Relaxed structures from a DFT study of interstitial O in a stack of amorphous HfO2 between TiN(001) electrodes with 5.2 more O per nm²

They can include metastable forms and reference structures, such as a clean host or a free molecule. Learned potentials proposed many of the starting structures, and made any amorphous part.

A periodic cell (Hf53N65O118Ti65), relaxed in HSE06:
301
Lattice="10.79 0 0 0 10.79 0 0.7237 -0.3621 28.615" pbc="T T T"
Ti 1.666 1.546 0.028
Ti 0.92 5.582 0.003
Ti 5.135 6.507 0.02
N 3.851 1.925 0.139
Ti 10.029 3.145 0.072
N 9.635 5.227 0.105
N 2.961 6.072 0.132
Ti 2.419 8.185 0.057
N 2.086 10.242 0.081
Ti 4.315 10.671 0.06
N 6.307 0.28 0.215
N 7.921 2.744 0.227
N 1.319 3.553 0.218
N 5.5 4.413 0.191
N 7.165 6.892 0.154
N 0.489 7.72 0.199
N 4.739 8.595 0.203
N 8.822 9.373 0.15
N 10.375 1.099 0.253
N 8.374 0.672 2.224
N 1.733 1.496 2.191
Ti 3.91 1.923 2.243
N 5.9 2.333 2.218
N 10.036 3.168 2.208
N 3.405 3.994 2.181
Ti 5.468 4.345 2.246
N 7.567 4.826 2.199
N 0.915 5.647 2.193
Ti 2.947 6.078 2.246
N 5.07 6.497 2.201
N 9.211 7.307 2.19
Ti 0.437 7.768 2.245
N 2.564 8.168 2.17
Ti 4.686 8.606 2.234
N 6.747 8.98 2.207
Ti 8.845 9.364 2.242
N 0.067 9.816 2.245
Ti 2.07 10.227 2.231
N 4.233 10.643 2.185
Ti 6.365 0.332 2.255
Ti 10.37 1.029 2.263
Ti 7.887 2.76 2.255
Ti 1.379 3.554 2.281
Ti 9.658 5.281 2.272
Ti 7.2 6.873 2.264
N 10.457 1.089 4.348
Ti 1.704 1.532 4.316
N 3.819 1.923 4.33
N 7.971 2.742 4.347
Ti 10.046 3.121 4.324
N 1.331 3.586 4.348
Ti 3.409 4.011 4.314
N 5.491 4.408 4.332
Ti 7.567 4.827 4.335
N 9.625 5.239 4.331
Ti 0.904 5.617 4.313
N 2.996 6.064 4.312
Ti 5.087 6.523 4.331
N 7.147 6.907 4.314
N 0.501 7.735 4.339
Ti 2.63 8.137 4.325
N 4.647 8.569 4.316
Ti 6.678 8.973 4.339
N 8.797 9.403 4.34
N 2.161 10.228 4.315
Ti 4.213 10.611 4.299
N 6.309 0.259 4.35
Ti 8.416 0.677 4.368
Ti 5.916 2.32 4.364
Ti 9.185 7.339 4.361
Ti 10.89 9.863 4.38
Ti 10.451 1.097 6.432
Ti 3.852 1.901 6.443
Ti 7.95 2.748 6.44
N 10.059 3.166 6.447
Ti 1.378 3.565 6.41
Ti 5.461 4.314 6.404
Ti 9.684 5.25 6.415
Ti 2.938 6.052 6.383
N 5.072 6.475 6.429
Ti 7.192 6.883 6.375
Ti 0.489 7.755 6.433
Ti 4.647 8.635 6.385
Ti 8.79 9.396 6.435
Ti 2.176 10.256 6.415
N 4.241 10.639 6.441
Ti 6.299 0.303 6.458
N 8.386 0.679 6.493
N 1.752 1.515 6.473
N 5.903 2.321 6.506
N 3.411 3.984 6.467
N 7.566 4.819 6.465
N 0.923 5.651 6.465
N 9.222 7.33 6.492
N 2.583 8.156 6.461
N 6.719 8.979 6.478
N 10.881 9.827 6.503
N 9.622 5.255 8.441
N 2.973 6.042 8.419
N 7.16 6.894 8.434
N 6.301 0.26 8.545
N 10.501 1.107 8.505
N 3.817 1.93 8.478
N 7.963 2.755 8.48
N 1.363 3.591 8.528
N 5.533 4.368 8.496
Ti 5.107 6.449 8.482
N 0.525 7.774 8.517
N 4.624 8.562 8.493
N 8.773 9.393 8.52
N 2.186 10.246 8.475
Ti 7.617 4.843 8.646
Ti 9.153 7.383 8.624
Ti 2.657 8.117 8.59
Ti 10.96 9.883 8.641
Ti 0.93 5.619 8.697
Ti 8.405 0.654 8.791
Ti 1.745 1.558 8.812
Ti 5.928 2.321 8.79
Ti 10.051 3.156 8.835
Ti 3.402 3.988 8.82
Ti 6.624 8.921 8.754
Ti 4.202 -0.076 8.964
O 5.014 6.173 10.317
O 8.589 0.817 10.51
O 9.96 3.433 10.529
O 7.619 4.914 10.534
O 0.658 5.807 10.454
O 9.31 7.371 10.528
O 2.649 7.973 10.474
O 0.269 9.819 10.502
O 5.706 2.446 10.572
O 3.68 3.856 10.603
O 6.379 8.536 10.569
O 4.153 0.217 10.656
O 1.875 1.496 10.68
Hf 5.747 4.455 11.239
Hf 0.63 7.862 11.238
Hf 9.637 5.23 11.571
Hf 4.371 7.621 11.581
Hf 3.772 2.013 11.904
Hf 7.933 8.395 11.903
Hf 1.03 0.205 12.057
O 7.36 10.347 12.384
Hf 8.459 1.274 12.452
O 7.351 2.861 12.576
O 1.592 9.117 12.63
O 5.486 6.082 12.689
O 10.904 6.571 12.668
O 9.719 8.894 12.664
O 8.312 6.468 12.803
O 10.451 1.331 12.94
O 3.019 6.822 12.893
O 2.423 3.432 13.01
O 4.883 3.625 12.97
O 4.532 9.011 12.985
O 2.589 0.842 13.148
O 10.062 4.163 13.15
O 5.007 1.13 13.571
O 6.99 8.266 13.731
Hf 3.434 5.093 13.827
Hf 6.115 10.108 14.016
Hf 0.729 3.328 14.139
Hf 9.779 7.46 14.117
Hf 2.825 8.604 14.248
Hf 6.336 2.741 14.374
Hf 6.645 6.307 14.417
O 7.553 1.029 14.457
O 7.367 4.467 14.729
O 1.704 4.96 14.955
O 0.822 7.792 14.973
Hf 3.345 0.933 15.183
O 4.879 5.299 15.207
O 1.903 10.13 15.249
O 4.412 9.857 15.271
O 8.568 6.468 15.513
O 9.301 8.877 15.523
O 1.75 2.116 15.589
O 3.225 7.163 15.636
O 4.793 2.38 15.845
O 10.217 3.34 15.831
O 10.153 0.666 15.87
O 6.87 9.915 16.005
O 6.213 7.323 16.209
Hf 11.047 9.566 16.308
O 7.417 2.683 16.411
Hf 8.729 4.53 16.358
Hf 8.251 0.714 16.507
Hf 1.427 6.492 16.559
Hf 7.928 8.214 17.032
Hf 4.591 6.373 17.101
O 3.562 0.407 17.238
Hf 11.201 1.993 17.154
O 10.511 5.556 17.179
Hf 5.11 9.819 17.299
O 0.734 8.065 17.541
Hf 5.685 2.714 17.66
O 5.801 4.722 17.779
O 9.058 9.88 17.756
O 0.83 0.077 17.89
O 6.483 0.784 17.853
O 2.781 5.761 17.914
O 4.198 8.203 17.911
O 9.389 1.686 18.114
O 8.185 6.646 18.246
O 8.47 4.298 18.323
O 6.611 8.98 18.524
O 1.789 2.251 18.66
Hf 2.708 0.458 19.117
Hf 9.975 5.93 19.097
O 4.554 1.998 19.221
O 4.963 6.35 19.407
Hf 10.12 10.443 19.442
O 10.703 3.932 19.455
Hf 6.891 5.345 19.545
O 4.585 10.215 19.481
O 6.818 2.933 19.62
Hf 8.911 2.837 19.835
O 9.741 8.208 19.845
Hf 6.397 0.492 19.894
O 1.012 6.493 19.959
O 1.346 9.92 20.043
Hf 2.977 6.038 20.076
Hf 5.291 8.286 20.154
O 8.383 0.684 20.297
O 3.026 4.049 20.426
O 10.639 1.467 20.473
O 7.152 7.189 20.502
Hf 1.269 2.961 20.597
O 8.704 5.036 20.617
O 3.114 7.982 20.784
O 2.711 1.422 20.994
Hf 4.667 2.93 21.061
Hf 0.843 8.262 21.065
O 6.589 9.63 21.211
O 5.76 4.642 21.374
O 10.06 9.805 21.549
O 5.802 1.325 21.606
Hf 8.514 8.177 21.596
O 8.991 2.869 21.954
O 10.075 6.998 22.013
O 0.656 4.3 22.103
O 5.26 7.462 22.141
O 2.974 5.949 22.226
Hf 9.642 0.957 22.357
O 4.035 10.073 22.543
Hf 9.512 4.987 22.617
O 3.856 2.592 22.922
Hf 6.052 -0.168 23.042
Hf 2.787 0.79 23.025
O 0.75 1.473 22.991
O 7.862 6.313 23.008
O 1.448 8.38 23.017
Hf 6.015 5.734 23.111
Hf 3.524 7.877 23.1
O 8.143 10.448 23.085
Hf 1.91 4.949 23.616
O 6.508 1.426 24.253
O 6.363 4.011 24.271
O 10.872 5.845 24.25
O 9.191 4.023 24.413
O 9.386 1.261 24.549
O 3.68 4.507 24.518
O 1.644 -0.101 24.581
O 4.982 6.772 24.568
O 9.652 8.806 24.58
O 6.554 9.313 24.552
O 2.4 6.709 24.695
O 1.086 3.43 24.83
Hf 11.313 7.831 24.84
O 3.926 9.006 24.77
O 3.816 1.017 24.86
Hf 4.755 2.803 24.944
Hf 11.344 1.531 25.237
Hf 7.807 2.718 25.198
Hf 8.382 10.138 25.211
Hf 10.426 4.664 25.995
Hf 5.531 8.289 25.986
Hf 3.673 5.767 26.146
Hf 2.978 10.151 26.072
O 1.238 8.94 26.445
O 6.17 2.575 26.521
O 10.171 6.722 26.631
O 7.981 1.023 26.728
O 10.086 -0.226 26.761
O 2.03 1.079 26.841
O 10.589 2.725 26.831
O 4.04 3.766 26.784
O 8.433 4.239 26.759
O 1.662 5.251 26.791
O 5.664 6.282 26.846
O 7.492 8.789 26.772
O 4.94 10.138 26.847
O 3.572 7.779 26.891
Ti 6.663 1.941 28.148
Ti 11.285 9.624 28.061
Ti 9.031 0.435 28.254
Ti 9.981 6.892 28.419
Ti 8.247 4.437 28.546
Ti 4.146 3.591 28.585
Ti 7.505 8.615 28.585
